Relaxed surfaces of C5Ti6O2Li (R-3m)

Miller indices refer to the conventional cell with roughly a = 3.0 Å, c = 52.0 Å. A slab's termination, or an adsorbate's site, needn't be the most stable one. Unless it was free, the lattice is the bulk crystal's, which may come from another functional.

A (0001) slab (5 C, 1 Li, 2 O and 6 Ti atoms), relaxed in r2SCAN with the first 6 atoms held:
14
Lattice="3.0364 0 0 -1.5182 2.6296 0 0 0 30.7072" pbc="T T F"
C 1.518 0.877 12.198
Ti 0 1.753 13.469
C 0 0 14.707
Ti 1.518 0.877 15.945
C 0 1.753 17.216
Ti 0 0 18.418
O 0 0 7.495
Ti 1.518 0.877 8.383
C 0 1.753 9.695
Ti 0 0 10.951
C 1.518 0.877 19.75
Ti 0 1.753 20.863
O 0 0 22.189
Li 1.518 0.877 23.048
